Relaxed crystal structures

NaPd4Cd8 (I4/mmm), relaxed in r2SCAN:
{"group": "I4/mmm", "cell": {"a": 9.441, "c": 5.753}, "sites": [["Na", "2a", 0, 0, 0], ["Pd", "8f", 0.25, 0.25, 0.25], ["Cd", "8i", 0.3252, 0, 0], ["Cd", "8j", 0.2764, 0.5, 0]]}

NaNi4Cd8 (I4/mmm), relaxed in r2SCAN:
{"group": "I4/mmm", "cell": {"a": 9.188, "c": 5.47}, "sites": [["Na", "2a", 0, 0, 0], ["Ni", "8f", 0.25, 0.25, 0.25], ["Cd", "8i", 0.3199, 0, 0], ["Cd", "8j", 0.2753, 0.5, 0]]}

NaPd4Zn8 (I4/mmm), relaxed in r2SCAN:
{"group": "I4/mmm", "cell": {"a": 8.653, "c": 5.465}, "sites": [["Na", "2a", 0, 0, 0], ["Pd", "8f", 0.25, 0.25, 0.25], ["Zn", "8i", 0.3335, 0, 0], ["Zn", "8j", 0.2735, 0.5, 0]]}

NaNi4Zn8 (I4/mmm), relaxed in r2SCAN:
{"group": "I4/mmm", "cell": {"a": 8.391, "c": 5.032}, "sites": [["Na", "2a", 0, 0, 0], ["Ni", "8f", 0.25, 0.25, 0.25], ["Zn", "8i", 0.3277, 0, 0], ["Zn", "8j", 0.2733, 0.5, 0]]}

LiPd4Cd8 (I4/mmm), relaxed in r2SCAN:
{"group": "I4/mmm", "cell": {"a": 9.374, "c": 5.811}, "sites": [["Li", "2a", 0, 0, 0], ["Pd", "8f", 0.25, 0.25, 0.25], ["Cd", "8i", 0.3098, 0, 0], ["Cd", "8j", 0.2733, 0.5, 0]]}

LiNi4Cd8 (I4/mmm), relaxed in r2SCAN:
{"group": "I4/mmm", "cell": {"a": 9.084, "c": 5.532}, "sites": [["Li", "2a", 0, 0, 0], ["Ni", "8f", 0.25, 0.25, 0.25], ["Cd", "8i", 0.3064, 0, 0], ["Cd", "8j", 0.2728, 0.5, 0]]}

LiPd4Zn8 (I4/mmm), relaxed in r2SCAN:
{"group": "I4/mmm", "cell": {"a": 8.598, "c": 5.49}, "sites": [["Li", "2a", 0, 0, 0], ["Pd", "8f", 0.25, 0.25, 0.25], ["Zn", "8i", 0.3176, 0, 0], ["Zn", "8j", 0.2721, 0.5, 0]]}
